Relaxed surfaces of ErBiO3 (Ibca)

Miller indices refer to the conventional cell with roughly a = 10.8 Å, b = 10.8 Å, c = 10.8 Å. A slab's termination, or an adsorbate's site, needn't be the most stable one. Unless it was free, the lattice is the bulk crystal's, which may come from another functional.

A (110) slab (16 Bi, 16 Er and 48 O atoms), relaxed in r2SCAN+rVV10 with the first 33 atoms held:
80
Lattice="9.3222 0 0 -2.9578 8.8405 0 0 0 29.0791" pbc="T T F"
Bi 7.998 1.396 11.663
Bi 1.858 5.816 11.663
O 5.286 7.887 11.742
O 7.232 3.668 11.837
O 4.149 5.295 11.864
Bi -1.617 7.875 11.903
O 0.892 4.339 13.235
Er 4.447 0.154 13.289
O 3.81 2.398 13.282
O 7.016 6.209 13.497
Er 1.592 2.209 13.554
Er 4.774 6.63 13.554
O 2.532 7.051 13.612
O -0.626 2.021 13.827
Er -1.263 4.265 13.82
O 2.292 0.08 13.874
Bi 1.843 5.384 15.206
O 5.4 7.965 15.244
O 5.274 0.751 15.272
Bi 4.509 3.023 15.446
O 4.263 5.373 15.367
Bi -1.631 7.444 15.446
O 6.815 3.535 15.525
O 2.111 3.029 15.62
O -0.41 5.436 15.647
Bi 7.593 1.245 15.686
O -0.537 8.828 17.018
O 2.23 6.676 17.065
Er 4.559 6.785 17.072
O -0.367 2.427 17.28
Er -1.478 4.419 17.337
Er 1.705 8.84 17.337
O 6.734 6.412 17.395
Bi 7.966 1.039 7.761
O -0.758 5.074 7.771
Bi -1.676 7.491 7.933
Bi 4.507 2.97 8.002
O 2.439 3.648 8.015
Bi 1.294 5.59 8.084
O 0.983 0.74 8.249
O 5.916 1.183 8.454
O 0.324 7.743 8.51
O 5.117 7.966 8.472
O 5.506 4.392 9.281
O 8.39 2.287 9.461
Er 1.426 2.366 9.518
Er 7.81 4.442 9.672
O 3.67 2.012 9.761
O 2.746 6.781 9.769
Er 1.749 8.758 9.784
O -2.091 6.612 9.91
O 0.732 4.58 9.991
Er 4.903 6.526 10.031
O 1.138 1.409 11.516
Bi 4.935 3.163 11.48
O 0.648 7.827 11.551
O 5.723 0.909 11.663
Er 1.789 2.019 17.551
O 4.15 2.194 17.615
O 3.983 8.825 17.715
O 6.659 3.566 19.015
O 4.237 5.546 18.995
Bi -1.347 7.497 19.041
O -0.49 5.326 19.148
Bi 1.78 5.749 19.222
O 1.183 8.005 19.312
O 0.749 0.813 19.403
Bi 7.898 1.355 19.421
O 2.134 3.315 19.377
Bi 4.531 3.35 19.642
O 6.835 6.718 20.706
Er 7.473 4.535 20.764
O 4.03 8.685 20.813
Er 1.482 2.077 20.947
Er 4.671 6.474 20.923
O -0.57 2.819 21.171
Er 1.915 8.529 21.183
O 2.43 6.405 21.288
O 5.392 4.495 21.422
O 3.349 1.188 21.454

A (001) slab (16 Bi, 16 Er and 48 O atoms), relaxed in r2SCAN+rVV10:
80
Lattice="10.6999 0 0 0 10.6988 0 0 0 26.1732" pbc="T T F"
Bi 8.233 0.408 7.766
Bi 2.466 4.941 7.766
Bi 5.35 2.675 7.96
Bi 0 8.024 8.233
O 1.766 6.579 8.84
O 8.934 9.469 8.84
O 6.63 0.994 8.95
O 4.07 4.356 8.95
O 9.419 1.515 8.989
O 3.958 1.574 8.997
O 1.28 3.835 8.989
O 6.742 3.776 8.997
O 6.559 6.936 9.175
O 4.141 9.113 9.175
O 9.695 6.828 9.547
O 1.005 9.22 9.547
Er 5.748 5.424 10.244
Er 4.952 10.624 10.244
Er 7.883 7.981 10.31
Er 2.817 8.067 10.31
Er 10.324 0.011 10.425
Er 2.626 2.59 10.386
Er 8.074 2.759 10.386
Er 0.376 5.339 10.425
O 1.251 1.174 11.185
O 9.449 4.175 11.185
O 4.026 6.38 11.333
O 6.674 9.669 11.333
O 4.159 1.657 11.726
O 6.541 3.693 11.726
O 1.129 6.931 11.741
O 9.571 9.117 11.741
O 9.004 1.306 11.788
O 1.696 4.044 11.788
O 6.993 6.641 11.874
O 3.707 9.407 11.874
Bi 0 2.675 12.823
Bi 5.35 8.024 12.799
Bi 2.716 5.666 13.045
Bi 7.984 10.382 13.045
Bi 2.716 0.316 13.128
Bi 7.984 5.033 13.128
Bi 0 8.024 13.35
Bi 5.35 2.675 13.374
O 6.993 1.292 14.299
O 3.707 4.057 14.299
O 1.129 1.582 14.432
O 9.571 3.768 14.432
O 9.004 6.655 14.386
O 4.159 7.006 14.447
O 6.541 9.042 14.447
O 1.696 9.393 14.386
O 4.026 1.03 14.84
O 6.674 4.319 14.84
O 1.251 6.524 14.988
O 9.449 9.524 14.988
Er 10.324 5.36 15.748
Er 0.376 10.688 15.748
Er 2.626 7.94 15.787
Er 8.074 8.109 15.787
Er 5.748 0.075 15.929
Er 7.883 2.632 15.863
Er 2.817 2.718 15.863
Er 4.952 5.274 15.929
O 9.695 1.478 16.626
O 1.005 3.871 16.626
O 6.559 1.586 16.998
O 4.141 3.763 16.998
O 6.63 6.343 17.223
O 3.958 6.923 17.176
O 9.419 6.864 17.185
O 6.742 9.125 17.176
O 1.28 9.184 17.185
O 4.07 9.705 17.223
O 1.766 1.229 17.333
O 8.934 4.12 17.333
Bi 0 2.675 17.94
Bi 5.35 8.024 18.213
Bi 8.233 5.758 18.407
Bi 2.466 10.29 18.407

A (001) slab (24 Bi, 24 Er and 72 O atoms), relaxed in r2SCAN+rVV10 with the first 48 atoms held:
120
Lattice="10.6999 0 0 0 10.6988 0 0 0 31.6198" pbc="T T F"
Bi 0 2.675 12.728
Bi 5.35 8.024 12.728
Bi 2.675 0.34 13.087
Bi 8.025 5.01 13.087
Bi 2.675 5.689 13.087
Bi 8.025 10.359 13.087
Bi 5.35 2.675 13.445
Bi 0 8.024 13.445
O 7.022 1.287 14.361
O 3.678 4.062 14.361
O 9.027 6.637 14.361
O 1.672 9.412 14.361
O 1.168 1.619 14.491
O 9.532 3.73 14.491
O 4.182 6.968 14.491
O 6.518 9.08 14.491
O 4.095 1.174 14.842
O 6.605 4.176 14.842
O 1.255 6.523 14.842
O 9.445 9.525 14.842
Er 0.375 0 15.81
Er 5.725 0 15.81
Er 2.675 2.675 15.81
Er 8.025 2.675 15.81
Er 4.975 5.349 15.81
Er 10.325 5.349 15.81
Er 2.675 8.024 15.81
Er 8.025 8.024 15.81
O 9.445 1.174 16.778
O 1.255 4.176 16.778
O 6.605 6.523 16.778
O 4.095 9.525 16.778
O 6.518 1.619 17.129
O 4.182 3.73 17.129
O 9.532 6.968 17.129
O 1.168 9.08 17.129
O 1.672 1.287 17.259
O 9.027 4.062 17.259
O 3.678 6.637 17.259
O 7.022 9.412 17.259
Bi 0 2.675 18.175
Bi 5.35 8.024 18.175
Bi 8.025 0.34 18.533
Bi 2.675 5.01 18.533
Bi 8.025 5.689 18.533
Bi 2.675 10.359 18.533
Bi 5.35 2.675 18.892
Bi 0 8.024 18.892
Bi 8.225 0.417 7.769
Bi 2.475 4.933 7.769
Bi 5.35 2.675 7.961
Bi 0 8.024 8.221
O 1.769 6.577 8.827
O 8.93 9.471 8.827
O 6.637 1.007 8.98
O 9.421 1.514 8.989
O 3.948 1.568 8.978
O 1.279 3.836 8.989
O 6.752 3.782 8.978
O 4.063 4.343 8.98
O 6.574 6.925 9.172
O 4.126 9.124 9.172
O 9.704 6.825 9.538
O 0.996 9.224 9.538
Er 5.757 5.428 10.248
Er 4.943 10.62 10.248
Er 7.893 7.984 10.315
Er 2.807 8.064 10.315
Er 2.642 2.591 10.38
Er 8.058 2.759 10.38
Er 0.396 5.364 10.424
Er 10.304 10.684 10.424
O 1.237 1.172 11.231
O 9.463 4.177 11.231
O 4.086 6.463 11.335
O 6.614 9.586 11.335
O 4.122 1.637 11.711
O 6.578 3.713 11.711
O 1.185 6.908 11.721
O 9.515 9.14 11.721
O 9.025 1.326 11.787
O 1.675 4.023 11.787
O 7.03 6.625 11.877
O 3.67 9.423 11.877
O 1.68 6.625 19.742
O 9.02 9.423 19.742
O 3.675 1.326 19.833
O 7.025 4.023 19.833
O 9.472 1.637 19.909
O 1.228 3.713 19.909
O 6.535 6.908 19.899
O 4.165 9.14 19.899
O 9.436 6.463 20.285
O 1.264 9.586 20.285
O 6.587 1.172 20.389
O 4.113 4.177 20.389
Er 7.992 2.591 21.24
Er 2.708 2.759 21.24
Er 5.746 5.364 21.195
Er 4.954 10.684 21.195
Er 2.543 7.984 21.305
Er 8.157 8.064 21.305
Er 0.407 5.428 21.371
Er 10.293 10.62 21.371
O 4.354 6.825 22.082
O 6.346 9.224 22.082
O 1.224 6.925 22.448
O 9.476 9.124 22.448
O 1.287 1.007 22.64
O 4.071 1.514 22.631
O 9.298 1.568 22.641
O 1.402 3.782 22.641
O 6.629 3.836 22.631
O 9.413 4.343 22.64
O 7.119 6.577 22.793
O 3.58 9.471 22.793
Bi 5.35 8.024 23.398
Bi 0 2.675 23.658
Bi 2.875 0.417 23.85
Bi 7.825 4.933 23.85
